Relaxed structures from a DFT study of gaseous Ni(allyl)2; name: bis(allyl)nickel

They can include metastable forms and fragments. An ion may have rearranged or come apart. Learned potentials proposed many of the starting structures.

The cation of Ni(allyl)2 (6 C, 10 H and 1 Ni atoms, charge +1, doublet), relaxed in ωB97X-D3(BJ):
17
pbc="F F F"
Ni 0.121 -0.063 0.462
C 1.689 -0.714 -0.696
C 1.981 0.501 -0.04
C 1.113 1.598 -0.229
H 2.222 -1.63 -0.425
H 1.231 -0.701 -1.692
H 2.676 0.503 0.809
H 1.198 2.485 0.406
H 0.622 1.746 -1.197
C -1.764 0.753 0.409
C -1.784 -0.605 0.794
C -1.189 -1.559 -0.059
H -1.844 1.023 -0.65
H -2.04 1.534 1.125
H -1.982 -0.867 1.841
H -1.015 -2.581 0.29
H -1.235 -1.425 -1.146

The anion of Ni(allyl)2 (6 C, 10 H and 1 Ni atoms, charge -1, doublet), relaxed in ωB97X-D3(BJ):
17
pbc="F F F"
Ni -0.029 -0.086 0.165
C 1.372 -1.552 0.777
C 1.67 -0.902 -0.454
C 1.963 0.474 -0.587
H 1.135 -2.622 0.77
H 1.804 -1.173 1.712
H 1.516 -1.476 -1.379
H 2.116 0.9 -1.584
H 2.381 1.039 0.256
C -1.658 0.456 -1.21
C -1.599 1.118 0.037
C -1.725 0.476 1.302
H -1.484 1.022 -2.132
H -2.202 -0.491 -1.314
H -1.287 2.173 0.034
H -2.332 -0.434 1.393
H -1.641 1.077 2.214
